Relaxed structures from a DFT study of the reaction O-H* + HfCl4 → O-HfCl3* + HCl (first ligand exchange) on amorphous HfO2 with 6.7 OH per nm²

They can include metastable forms and reference structures, such as a clean host or a free molecule. Learned potentials proposed many of the starting structures, and made any amorphous part.

A slab (H14Hf28O63), relaxed in r2SCAN+rVV10 with the first 49 atoms held:
105
Lattice="11.0452 0 0 -0.3012 10.8186 0 0 0 27.5" pbc="T T F"
H 3.936 6.808 6
O 4.147 7.473 6.655
H 0.503 1.544 7.021
H 2.618 3.776 7.005
O 1.034 0.885 7.479
O 1.971 3.436 7.627
H 6.892 8.544 7.691
O 1.544 9.102 7.869
O 9.528 8.735 8.066
Hf 3.057 7.979 8.209
H 4.377 10.627 8.22
O 2.018 6.307 8.3
O 4.565 9.685 8.312
O 6.901 8.257 8.61
Hf -0.088 9.996 8.559
O 10.165 4.413 8.75
Hf 2.333 1.742 8.914
O 4.261 1.958 8.916
Hf 1.026 4.792 8.981
H 6.879 6.044 8.958
O 9.872 0.572 9.287
O 6.962 5.309 9.578
O 7.571 2.533 9.751
Hf 8.725 8.243 9.782
O 1.72 0.124 9.932
Hf 5.617 9.168 10.042
O 1.548 3.061 10.13
Hf 8.717 4.309 10.109
O 3.958 7.954 10.117
Hf 5.618 2.347 10.356
O 9.403 6.454 10.389
O 10.53 9.066 10.431
O 5.564 0.263 10.567
Hf 8.797 1.012 10.78
O 7.66 9.826 10.836
O 0.983 5.385 10.872
O 5.046 4.194 10.951
O 6.887 7.56 10.973
O 9.74 2.813 11.215
Hf 6.206 5.764 11.69
O 1.466 8.172 11.661
Hf 0.733 10.249 11.7
Hf -0.152 6.857 11.828
Hf 0.517 3.438 11.92
O 7.726 4.499 11.956
O 4.279 2.079 12.061
O 6.846 1.814 12.203
Hf 3.387 7.977 12.179
O 5.192 9.052 12.168
O 9.957 0.164 12.263
O 0.98 1.478 12.339
O 4.173 6.113 12.328
O 2.797 10.177 12.549
Hf 5.154 0.3 12.634
O 10.297 5.037 12.595
Hf 7.384 8.697 12.745
Hf 4.026 4.004 12.766
O 9.407 8.091 12.791
O 2.089 3.871 13.161
O 6.734 6.885 13.467
O 6.69 10.459 13.487
Hf 7.481 3.125 13.61
O 5.773 4.242 13.607
O 0.451 9.904 13.729
O 0.391 6.87 13.918
Hf 10.79 1.063 13.99
O -0.071 3.154 14.23
O 3.018 8.109 14.241
O 8.86 1.725 14.261
O 4.432 0.15 14.532
Hf 10.225 5.152 14.58
O 8.281 4.697 14.805
Hf 10.157 8.595 14.752
O 7.942 8.764 14.834
Hf 2.248 10.083 14.761
H 5.798 4.866 14.923
O 3.202 5.2 15.015
Hf 7.913 0.128 15.14
O 1.573 1.226 15.07
O 6.563 1.865 15.091
Hf 1.863 3.327 15.162
O 3.904 2.859 15.3
Hf 7.419 6.693 15.376
Hf 1.929 6.801 15.375
O 9.629 10.519 15.393
O 9.46 6.838 15.618
O 0.747 5.049 15.82
O 5.881 5.308 15.842
O 0.994 8.62 15.86
Hf 4.93 1.325 16.085
O 3.116 10.679 16.71
O 6.248 10.702 16.711
Hf 4.188 4.674 16.802
O 6.639 7.646 16.954
H 6.154 9.775 17
O 2.352 3.588 17.246
O 2.959 6.455 17.17
H 6.048 7.144 17.536
H 2.512 10.736 17.455
O 5.046 2.804 17.611
H 1.68 4.163 17.631
H 3.165 6.92 17.984
H 5.433 2.807 18.487
O 4.917 5.535 18.486
H 5.67 5.208 18.98

A slab (Cl4H14Hf29O63), relaxed in r2SCAN+rVV10 with the first 49 atoms held:
110
Lattice="11.0452 0 0 -0.3012 10.8186 0 0 0 27.5" pbc="T T F"
H 3.936 6.808 6
O 4.147 7.473 6.655
H 0.503 1.544 7.021
H 2.618 3.776 7.005
O 1.034 0.885 7.479
O 1.971 3.436 7.627
H 6.892 8.544 7.691
O 1.544 9.102 7.869
O 9.528 8.735 8.066
Hf 3.057 7.979 8.209
H 4.377 10.627 8.22
O 2.018 6.307 8.3
O 4.565 9.685 8.312
O 6.901 8.257 8.61
Hf -0.088 9.996 8.559
O 10.165 4.413 8.75
Hf 2.333 1.742 8.914
O 4.261 1.958 8.916
Hf 1.026 4.792 8.981
H 6.879 6.044 8.958
O 9.872 0.572 9.287
O 6.962 5.309 9.578
O 7.571 2.533 9.751
Hf 8.725 8.243 9.782
O 1.72 0.124 9.932
Hf 5.617 9.168 10.042
O 1.548 3.061 10.13
Hf 8.717 4.309 10.109
O 3.958 7.954 10.117
Hf 5.618 2.347 10.356
O 9.403 6.454 10.389
O 10.53 9.066 10.431
O 5.564 0.263 10.567
Hf 8.797 1.012 10.78
O 7.66 9.826 10.836
O 0.983 5.385 10.872
O 5.046 4.194 10.951
O 6.887 7.56 10.973
O 9.74 2.813 11.215
Hf 6.206 5.764 11.69
O 1.466 8.172 11.661
Hf 0.733 10.249 11.7
Hf -0.152 6.857 11.828
Hf 0.517 3.438 11.92
O 7.726 4.499 11.956
O 4.279 2.079 12.061
O 6.846 1.814 12.203
Hf 3.387 7.977 12.179
O 5.192 9.052 12.168
O 9.968 0.169 12.248
O 0.985 1.478 12.334
O 4.156 6.11 12.308
Hf 5.152 0.296 12.64
O 10.337 5.035 12.626
O 2.799 10.193 12.554
Hf 4.008 4.018 12.753
Hf 7.396 8.686 12.755
O 9.399 8.072 12.868
O 2.084 3.844 13.167
O 6.685 6.895 13.423
O 6.714 10.441 13.514
Hf 7.468 3.121 13.586
O 5.763 4.252 13.586
O 0.449 9.89 13.737
Hf 10.802 1.073 13.981
O 0.364 6.873 13.966
O 3.048 8.115 14.221
O 8.863 1.754 14.255
O -0.054 3.152 14.263
O 4.463 0.142 14.545
O 8.272 4.828 14.617
Hf 10.288 5.098 14.629
H 5.681 5.028 14.771
Hf 2.263 10.098 14.763
Hf 10.207 8.609 14.858
O 7.91 8.672 14.926
O 3.258 5.187 14.961
O 1.59 1.218 15.06
O 6.556 1.86 15.055
Hf 7.92 0.159 15.157
Hf 1.906 3.335 15.189
O 3.922 2.862 15.317
Hf 7.477 6.596 15.277
O 9.613 10.535 15.312
Hf 1.998 6.796 15.373
O 5.809 5.479 15.692
O 0.869 5.067 15.779
O 9.546 6.777 15.831
O 1.053 8.633 15.851
Hf 4.936 1.344 16.105
O 3.139 10.702 16.717
O 6.609 0.031 16.795
Hf 4.265 4.696 16.785
O 3.183 6.542 17.071
O 2.447 3.652 17.264
O 7.368 6.766 17.342
Cl 9.391 4.151 17.362
H 6.278 10.086 17.381
H 2.557 10.709 17.483
O 5.194 2.871 17.56
H 1.77 4.169 17.727
H 6.58 6.364 17.819
H 3.126 6.929 17.949
Cl 9.517 8.982 17.923
Hf 9.343 6.56 18.039
H 5.936 2.972 18.163
O 5.239 5.539 18.369
Cl 0.601 6.401 18.745
H 5.543 5.156 19.194
Cl 8.375 6.18 20.157

A slab (Cl4H14Hf29O63), relaxed in r2SCAN+rVV10 with the first 49 atoms held:
110
Lattice="11.0452 0 0 -0.3012 10.8186 0 0 0 27.5" pbc="T T F"
H 3.936 6.808 6
O 4.147 7.473 6.655
H 0.503 1.544 7.021
H 2.618 3.776 7.005
O 1.034 0.885 7.479
O 1.971 3.436 7.627
H 6.892 8.544 7.691
O 1.544 9.102 7.869
O 9.528 8.735 8.066
Hf 3.057 7.979 8.209
H 4.377 10.627 8.22
O 2.018 6.307 8.3
O 4.565 9.685 8.312
O 6.901 8.257 8.61
Hf -0.088 9.996 8.559
O 10.165 4.413 8.75
Hf 2.333 1.742 8.914
O 4.261 1.958 8.916
Hf 1.026 4.792 8.981
H 6.879 6.044 8.958
O 9.872 0.572 9.287
O 6.962 5.309 9.578
O 7.571 2.533 9.751
Hf 8.725 8.243 9.782
O 1.72 0.124 9.932
Hf 5.617 9.168 10.042
O 1.548 3.061 10.13
Hf 8.717 4.309 10.109
O 3.958 7.954 10.117
Hf 5.618 2.347 10.356
O 9.403 6.454 10.389
O 10.53 9.066 10.431
O 5.564 0.263 10.567
Hf 8.797 1.012 10.78
O 7.66 9.826 10.836
O 0.983 5.385 10.872
O 5.046 4.194 10.951
O 6.887 7.56 10.973
O 9.74 2.813 11.215
Hf 6.206 5.764 11.69
O 1.466 8.172 11.661
Hf 0.733 10.249 11.7
Hf -0.152 6.857 11.828
Hf 0.517 3.438 11.92
O 7.726 4.499 11.956
O 4.279 2.079 12.061
O 6.846 1.814 12.203
Hf 3.387 7.977 12.179
O 5.192 9.052 12.168
O 9.969 0.17 12.246
O 0.988 1.48 12.336
O 4.157 6.111 12.31
Hf 5.154 0.295 12.641
O 10.332 5.037 12.623
O 2.796 10.196 12.553
Hf 4.016 4.007 12.767
Hf 7.397 8.681 12.758
O 9.399 8.075 12.875
O 2.082 3.875 13.163
O 6.695 6.891 13.425
O 6.717 10.438 13.514
Hf 7.47 3.126 13.581
O 5.775 4.272 13.586
O 0.446 9.891 13.738
Hf 10.794 1.07 13.976
O 0.364 6.875 13.962
O -0.056 3.15 14.245
O 3.054 8.124 14.222
O 8.861 1.757 14.258
O 4.465 0.133 14.544
O 8.275 4.823 14.63
Hf 10.289 5.097 14.625
H 5.684 5.042 14.777
Hf 2.263 10.101 14.762
Hf 10.204 8.613 14.867
O 7.904 8.666 14.938
O 6.551 1.868 15.039
O 3.27 5.221 14.964
O 1.578 1.219 15.062
Hf 7.91 0.168 15.158
O 3.915 2.866 15.219
Hf 1.9 3.322 15.169
Hf 7.486 6.595 15.284
Hf 1.991 6.798 15.349
O 9.603 10.537 15.31
O 5.805 5.496 15.699
O 0.871 5.062 15.767
O 9.557 6.772 15.829
O 1.055 8.635 15.851
Hf 4.923 1.375 16.082
O 3.129 10.736 16.713
O 6.587 0.049 16.784
Hf 4.238 4.74 16.777
O 3.091 6.537 17.119
O 2.446 3.631 17.234
Cl 9.446 4.142 17.379
O 7.4 6.702 17.362
H 6.235 10.106 17.369
O 5.15 2.905 17.51
H 2.538 10.768 17.471
H 1.749 4.127 17.69
H 6.636 6.25 17.831
Cl 9.558 8.961 17.895
H 2.724 6.814 17.968
Hf 9.369 6.54 18.053
H 5.736 3.072 18.255
O 5.278 5.447 18.379
Cl 0.616 6.368 18.848
H 4.996 6.003 19.107
Cl 8.42 6.259 20.185

A slab (Cl4H14Hf29O63), relaxed in r2SCAN+rVV10 with the first 49 atoms held:
110
Lattice="11.0452 0 0 -0.3012 10.8186 0 0 0 27.5" pbc="T T F"
H 3.936 6.808 6
O 4.146 7.474 6.655
H 0.503 1.544 7.021
H 2.618 3.776 7.006
O 1.034 0.885 7.479
O 1.971 3.436 7.627
H 6.892 8.544 7.691
O 1.544 9.102 7.87
O 9.528 8.735 8.066
Hf 3.057 7.979 8.209
H 4.377 10.627 8.22
O 2.018 6.307 8.3
O 4.565 9.685 8.312
O 6.901 8.256 8.61
Hf -0.088 9.996 8.558
O 10.165 4.413 8.75
Hf 2.333 1.742 8.914
O 4.261 1.958 8.916
Hf 1.026 4.792 8.981
H 6.879 6.044 8.958
O 9.872 0.572 9.287
O 6.962 5.309 9.578
O 7.57 2.533 9.751
Hf 8.725 8.243 9.782
O 1.72 0.124 9.932
Hf 5.617 9.168 10.042
O 1.548 3.061 10.13
Hf 8.717 4.309 10.109
O 3.958 7.954 10.117
Hf 5.618 2.347 10.356
O 9.403 6.454 10.39
O 10.53 9.066 10.431
O 5.564 0.263 10.567
Hf 8.797 1.012 10.78
O 7.66 9.826 10.836
O 0.983 5.385 10.872
O 5.046 4.194 10.951
O 6.887 7.56 10.973
O 9.74 2.813 11.216
Hf 6.206 5.764 11.69
O 1.466 8.172 11.661
Hf 0.732 10.249 11.7
Hf -0.152 6.857 11.828
Hf 0.517 3.438 11.92
O 7.726 4.499 11.956
O 4.279 2.08 12.061
O 6.846 1.814 12.203
Hf 3.387 7.977 12.179
O 5.192 9.052 12.168
O 9.951 0.17 12.264
O 0.977 1.476 12.333
O 4.178 6.118 12.328
Hf 5.164 0.306 12.644
O 10.291 5.037 12.582
O 2.799 10.18 12.555
Hf 4.016 4.006 12.753
O 9.4 8.114 12.796
Hf 7.381 8.684 12.766
O 2.084 3.86 13.161
O 6.78 6.848 13.491
O 6.69 10.447 13.515
Hf 7.475 3.121 13.606
O 5.765 4.242 13.588
O 0.45 9.913 13.726
O 0.403 6.867 13.892
Hf 10.781 1.063 13.983
O -0.084 3.151 14.212
O 3.032 8.12 14.247
O 8.85 1.726 14.282
O 4.427 0.185 14.534
Hf 10.224 5.152 14.565
Hf 10.156 8.609 14.75
O 8.274 4.703 14.782
Hf 2.252 10.099 14.761
H 5.774 4.853 14.86
O 7.905 8.744 14.894
O 6.517 1.863 15.032
O 3.197 5.209 14.976
O 1.565 1.232 15.062
Hf 7.909 0.143 15.169
Hf 1.839 3.324 15.159
O 3.88 2.889 15.312
Hf 7.436 6.64 15.414
Hf 1.919 6.815 15.36
O 9.614 10.52 15.38
O 9.474 6.844 15.538
O 0.748 5.049 15.799
O 5.853 5.286 15.794
O 0.99 8.622 15.844
Hf 4.918 1.365 16.105
H 5.72 8.502 16.519
Hf 4.162 4.699 16.729
O 3.145 10.684 16.688
O 6.599 0.071 16.807
O 6.152 7.683 16.791
O 2.973 6.466 17.136
O 2.369 3.6 17.238
H 2.733 10.495 17.537
O 5.115 2.902 17.579
H 6.478 10.383 17.622
H 1.696 4.129 17.682
H 3.157 7.041 17.897
Cl 8.071 5.829 17.966
H 5.912 3.033 18.102
O 5.014 5.556 18.51
Hf 6.245 7.281 18.882
Cl 4.227 8.605 19.119
Cl 7.681 9.218 19.113
H 5.049 5.001 19.298
Cl 6.483 6.442 21.081

A slab (Cl3H13Hf29O63), relaxed in r2SCAN+rVV10 with the first 49 atoms held:
108
Lattice="11.0452 0 0 -0.3012 10.8186 0 0 0 27.5" pbc="T T F"
H 3.936 6.808 6
O 4.147 7.473 6.655
H 0.503 1.544 7.021
H 2.618 3.776 7.005
O 1.034 0.885 7.479
O 1.971 3.436 7.627
H 6.892 8.544 7.691
O 1.544 9.102 7.869
O 9.528 8.735 8.066
Hf 3.057 7.979 8.209
H 4.377 10.627 8.22
O 2.018 6.307 8.3
O 4.565 9.685 8.312
O 6.901 8.257 8.61
Hf -0.088 9.996 8.559
O 10.165 4.413 8.75
Hf 2.333 1.742 8.914
O 4.261 1.958 8.916
Hf 1.026 4.792 8.981
H 6.879 6.044 8.958
O 9.872 0.572 9.287
O 6.962 5.309 9.578
O 7.571 2.533 9.751
Hf 8.725 8.243 9.782
O 1.72 0.124 9.932
Hf 5.617 9.168 10.042
O 1.548 3.061 10.13
Hf 8.717 4.309 10.109
O 3.958 7.954 10.117
Hf 5.618 2.347 10.356
O 9.403 6.454 10.389
O 10.53 9.066 10.431
O 5.564 0.263 10.567
Hf 8.797 1.012 10.78
O 7.66 9.826 10.836
O 0.983 5.385 10.872
O 5.046 4.194 10.951
O 6.887 7.56 10.973
O 9.74 2.813 11.215
Hf 6.206 5.764 11.69
O 1.466 8.172 11.661
Hf 0.733 10.249 11.7
Hf -0.152 6.857 11.828
Hf 0.517 3.438 11.92
O 7.726 4.499 11.956
O 4.279 2.079 12.061
O 6.846 1.814 12.203
Hf 3.387 7.977 12.179
O 5.192 9.052 12.168
O 9.947 0.171 12.268
O 0.977 1.477 12.336
O 4.18 6.118 12.334
Hf 5.16 0.302 12.642
O 10.291 5.037 12.581
O 2.796 10.181 12.55
Hf 4.022 3.999 12.765
O 9.405 8.111 12.791
Hf 7.386 8.689 12.759
O 2.083 3.884 13.156
O 6.79 6.852 13.484
O 6.692 10.452 13.509
Hf 7.465 3.126 13.606
O 5.768 4.261 13.603
O 0.447 9.916 13.725
O 0.404 6.865 13.894
Hf 10.779 1.066 13.986
O -0.081 3.153 14.208
O 3.023 8.119 14.247
O 8.846 1.729 14.287
O 4.434 0.151 14.536
Hf 10.232 5.149 14.564
Hf 10.158 8.615 14.743
O 8.277 4.71 14.777
Hf 2.247 10.096 14.764
H 5.714 4.956 14.88
O 7.913 8.745 14.871
O 6.52 1.859 15.034
O 3.18 5.217 15.013
O 1.561 1.232 15.063
Hf 7.899 0.146 15.165
Hf 1.844 3.333 15.153
O 3.882 2.886 15.254
Hf 7.474 6.627 15.391
Hf 1.914 6.812 15.366
O 9.608 10.523 15.387
O 9.494 6.848 15.555
O 0.74 5.046 15.808
O 5.8 5.401 15.799
O 0.981 8.634 15.846
Hf 4.899 1.377 16.081
O 3.13 10.699 16.695
O 6.574 0.061 16.808
Hf 4.147 4.701 16.799
H 5.97 8.414 16.772
O 6.579 7.703 17.003
O 2.351 3.583 17.231
O 2.94 6.495 17.165
H 2.636 10.622 17.516
O 5.064 2.871 17.558
H 6.18 10.294 17.571
H 1.667 4.103 17.67
Cl 8.154 5.526 17.951
H 3.081 7.023 17.959
H 5.585 2.997 18.355
O 4.934 5.442 18.526
Hf 6.217 6.75 18.867
Cl 4.819 8.749 19.117
Cl 6.967 6.658 21.094

A slab (Cl3H13Hf29O63), relaxed in r2SCAN+rVV10 with the first 49 atoms held:
108
Lattice="11.0452 0 0 -0.3012 10.8186 0 0 0 27.5" pbc="T T F"
H 3.936 6.808 6
O 4.147 7.473 6.655
H 0.503 1.544 7.021
H 2.618 3.776 7.005
O 1.034 0.885 7.479
O 1.971 3.436 7.627
H 6.892 8.544 7.691
O 1.544 9.102 7.869
O 9.528 8.735 8.066
Hf 3.057 7.979 8.209
H 4.377 10.627 8.22
O 2.018 6.307 8.3
O 4.565 9.685 8.312
O 6.901 8.257 8.61
Hf -0.088 9.996 8.559
O 10.165 4.413 8.75
Hf 2.333 1.742 8.914
O 4.261 1.958 8.916
Hf 1.026 4.792 8.981
H 6.879 6.044 8.958
O 9.872 0.572 9.287
O 6.962 5.309 9.578
O 7.571 2.533 9.751
Hf 8.725 8.243 9.782
O 1.72 0.124 9.932
Hf 5.617 9.168 10.042
O 1.548 3.061 10.13
Hf 8.717 4.309 10.109
O 3.958 7.954 10.117
Hf 5.618 2.347 10.356
O 9.403 6.454 10.389
O 10.53 9.066 10.431
O 5.564 0.263 10.567
Hf 8.797 1.012 10.78
O 7.66 9.826 10.836
O 0.983 5.385 10.872
O 5.046 4.194 10.951
O 6.887 7.56 10.973
O 9.74 2.813 11.215
Hf 6.206 5.764 11.69
O 1.466 8.172 11.661
Hf 0.733 10.249 11.7
Hf -0.152 6.857 11.828
Hf 0.517 3.438 11.92
O 7.726 4.499 11.956
O 4.279 2.079 12.061
O 6.846 1.814 12.203
Hf 3.387 7.977 12.179
O 5.192 9.052 12.168
O 9.945 0.165 12.27
O 0.971 1.472 12.336
O 4.168 6.112 12.321
Hf 5.159 0.305 12.645
O 10.297 5.035 12.59
O 2.797 10.176 12.553
Hf 4.017 4.01 12.754
O 9.404 8.092 12.803
Hf 7.38 8.695 12.754
O 2.086 3.847 13.166
O 6.74 6.877 13.463
O 6.681 10.448 13.518
Hf 7.47 3.113 13.61
O 5.766 4.247 13.592
O 0.449 9.902 13.731
O 0.398 6.862 13.907
Hf 10.782 1.056 13.991
O -0.082 3.147 14.226
O 3.029 8.111 14.243
O 8.85 1.719 14.293
O 4.414 0.19 14.531
Hf 10.237 5.144 14.575
O 8.282 4.7 14.803
Hf 10.16 8.592 14.76
Hf 2.252 10.09 14.768
H 5.76 4.897 14.866
O 7.923 8.742 14.863
O 6.511 1.859 15.02
O 3.208 5.192 14.979
O 1.57 1.224 15.066
Hf 7.911 0.13 15.174
Hf 1.851 3.316 15.169
O 3.89 2.884 15.346
Hf 7.455 6.652 15.365
Hf 1.934 6.804 15.365
O 9.62 10.509 15.389
O 9.484 6.823 15.609
O 0.759 5.042 15.808
O 5.848 5.339 15.792
O 0.999 8.609 15.854
Hf 4.93 1.341 16.11
Hf 4.178 4.679 16.742
O 3.158 10.663 16.697
O 6.636 0.124 16.829
O 2.998 6.442 17.135
O 6.82 7.394 17.11
O 2.372 3.604 17.251
H 2.765 10.447 17.548
O 5.124 2.879 17.59
H 6.439 10.369 17.611
H 1.703 4.146 17.685
H 3.139 7 17.922
H 5.881 2.928 18.18
O 5.066 5.537 18.515
Hf 6.189 7.368 18.87
H 5.295 4.91 19.209
Cl 4.018 8.402 19.253
Cl 7.254 9.456 19.489
Cl 7.492 5.994 20.302

A slab (Cl3H13Hf29O63), relaxed in r2SCAN+rVV10 with the first 49 atoms held:
108
Lattice="11.0452 0 0 -0.3012 10.8186 0 0 0 27.5" pbc="T T F"
H 3.936 6.808 6
O 4.147 7.473 6.655
H 0.503 1.544 7.021
H 2.618 3.776 7.005
O 1.034 0.885 7.479
O 1.971 3.436 7.627
H 6.892 8.544 7.691
O 1.544 9.102 7.869
O 9.528 8.735 8.066
Hf 3.057 7.979 8.209
H 4.377 10.627 8.22
O 2.018 6.307 8.3
O 4.565 9.685 8.312
O 6.901 8.257 8.61
Hf -0.088 9.996 8.559
O 10.165 4.413 8.75
Hf 2.333 1.742 8.914
O 4.261 1.958 8.916
Hf 1.026 4.792 8.981
H 6.879 6.044 8.958
O 9.872 0.572 9.287
O 6.962 5.309 9.578
O 7.571 2.533 9.751
Hf 8.725 8.243 9.782
O 1.72 0.124 9.932
Hf 5.617 9.168 10.042
O 1.548 3.061 10.13
Hf 8.717 4.309 10.109
O 3.958 7.954 10.117
Hf 5.618 2.347 10.356
O 9.403 6.454 10.389
O 10.53 9.066 10.431
O 5.564 0.263 10.567
Hf 8.797 1.012 10.78
O 7.66 9.826 10.836
O 0.983 5.385 10.872
O 5.046 4.194 10.951
O 6.887 7.56 10.973
O 9.74 2.813 11.215
Hf 6.206 5.764 11.69
O 1.466 8.172 11.661
Hf 0.733 10.249 11.7
Hf -0.152 6.857 11.828
Hf 0.517 3.438 11.92
O 7.726 4.499 11.956
O 4.279 2.079 12.061
O 6.846 1.814 12.203
Hf 3.387 7.977 12.179
O 5.192 9.052 12.168
O 9.969 0.174 12.256
O 0.993 1.495 12.348
O 4.171 6.123 12.341
O 2.786 10.188 12.547
Hf 5.162 0.299 12.631
O 10.28 5.045 12.601
Hf 7.385 8.701 12.749
Hf 4.034 3.964 12.803
O 9.422 8.101 12.796
O 2.074 3.994 13.182
O 6.741 6.901 13.475
O 6.696 10.468 13.487
Hf 7.472 3.14 13.595
O 5.796 4.306 13.588
O 0.441 9.91 13.727
O 0.417 6.837 13.929
Hf 10.77 1.067 13.987
O 8.853 1.736 14.247
O -0.057 3.162 14.216
O 3.02 8.137 14.254
O 4.453 0.102 14.526
Hf 10.19 5.118 14.58
O 8.274 4.692 14.8
Hf 10.133 8.619 14.756
O 7.944 8.787 14.833
Hf 2.246 10.107 14.758
O 3.894 2.834 14.94
O 6.547 1.896 15.049
H 5.79 4.876 14.953
Hf 7.899 0.153 15.149
O 1.57 1.221 15.055
Hf 1.893 3.258 15.134
O 3.226 5.342 15.149
Hf 1.89 6.871 15.339
Hf 7.405 6.707 15.391
O 9.618 10.536 15.385
O 9.452 6.838 15.554
O 0.699 5.047 15.912
O 5.879 5.309 15.871
O 1.001 8.663 15.86
Hf 4.886 1.403 15.998
O 3.085 10.785 16.691
O 6.187 10.794 16.683
Hf 4.168 4.787 16.882
O 6.618 7.703 16.917
H 6.07 9.886 17.018
O 2.44 3.596 17.112
H 2.776 0.08 17.427
O 2.437 6.293 17.404
O 5.052 2.917 17.491
H 6.121 7.205 17.587
Cl 10.422 2.863 17.745
Hf 0.928 4.673 17.993
H 5.804 3.013 18.085
H 2.602 6.918 18.119
O 4.945 5.8 18.394
Cl 10.499 6.459 18.578
H 4.627 5.857 19.298
Cl 2.076 4.532 20.084

A slab (Cl3H13Hf29O63), relaxed in r2SCAN+rVV10 with the first 49 atoms held:
108
Lattice="11.0452 0 0 -0.3012 10.8186 0 0 0 27.5" pbc="T T F"
H 3.936 6.808 6
O 4.147 7.473 6.655
H 0.503 1.544 7.021
H 2.618 3.776 7.005
O 1.034 0.885 7.479
O 1.971 3.436 7.627
H 6.892 8.544 7.691
O 1.544 9.102 7.869
O 9.528 8.735 8.066
Hf 3.057 7.979 8.209
H 4.377 10.627 8.22
O 2.018 6.307 8.3
O 4.565 9.685 8.312
O 6.901 8.257 8.61
Hf -0.088 9.996 8.559
O 10.165 4.413 8.75
Hf 2.333 1.742 8.914
O 4.261 1.958 8.916
Hf 1.026 4.792 8.981
H 6.879 6.044 8.958
O 9.872 0.572 9.287
O 6.962 5.309 9.578
O 7.571 2.533 9.751
Hf 8.725 8.243 9.782
O 1.72 0.124 9.932
Hf 5.617 9.168 10.042
O 1.548 3.061 10.13
Hf 8.717 4.309 10.109
O 3.958 7.954 10.117
Hf 5.618 2.347 10.356
O 9.403 6.454 10.389
O 10.53 9.066 10.431
O 5.564 0.263 10.567
Hf 8.797 1.012 10.78
O 7.66 9.826 10.836
O 0.983 5.385 10.872
O 5.046 4.194 10.951
O 6.887 7.56 10.973
O 9.74 2.813 11.215
Hf 6.206 5.764 11.69
O 1.466 8.172 11.661
Hf 0.733 10.249 11.7
Hf -0.152 6.857 11.828
Hf 0.517 3.438 11.92
O 7.726 4.499 11.956
O 4.279 2.079 12.061
O 6.846 1.814 12.203
Hf 3.387 7.977 12.179
O 5.192 9.052 12.168
O 9.949 0.17 12.266
O 0.977 1.477 12.335
O 4.181 6.119 12.334
Hf 5.159 0.302 12.642
O 10.291 5.037 12.582
O 2.796 10.181 12.551
Hf 4.021 4 12.763
O 9.405 8.111 12.791
Hf 7.385 8.688 12.759
O 2.084 3.881 13.156
O 6.79 6.851 13.483
O 6.692 10.451 13.509
Hf 7.465 3.125 13.607
O 5.766 4.257 13.605
O 0.447 9.915 13.725
O 0.403 6.866 13.895
Hf 10.78 1.066 13.985
O -0.08 3.153 14.209
O 3.023 8.118 14.246
O 8.847 1.729 14.285
O 4.434 0.155 14.536
Hf 10.232 5.149 14.564
Hf 10.159 8.614 14.743
O 8.277 4.709 14.776
Hf 2.248 10.097 14.763
H 5.712 4.954 14.882
O 7.912 8.744 14.871
O 6.521 1.857 15.038
O 3.179 5.214 15.014
O 1.562 1.231 15.062
Hf 7.899 0.146 15.166
Hf 1.845 3.335 15.156
O 3.882 2.885 15.268
Hf 7.473 6.625 15.39
Hf 1.916 6.812 15.367
O 9.607 10.522 15.386
O 9.493 6.846 15.556
O 0.74 5.046 15.808
O 5.799 5.401 15.8
O 0.982 8.633 15.846
Hf 4.9 1.375 16.086
O 3.13 10.698 16.696
O 6.574 0.054 16.808
Hf 4.147 4.697 16.801
H 6.003 8.43 16.775
O 6.59 7.7 17.005
O 2.349 3.584 17.235
O 2.939 6.494 17.165
H 2.637 10.619 17.518
O 5.067 2.869 17.565
H 6.178 10.296 17.579
H 1.667 4.104 17.677
Cl 8.151 5.515 17.955
H 3.079 7.023 17.958
H 5.589 2.993 18.361
O 4.931 5.444 18.528
Hf 6.219 6.749 18.866
Cl 4.828 8.756 19.109
Cl 6.965 6.665 21.095
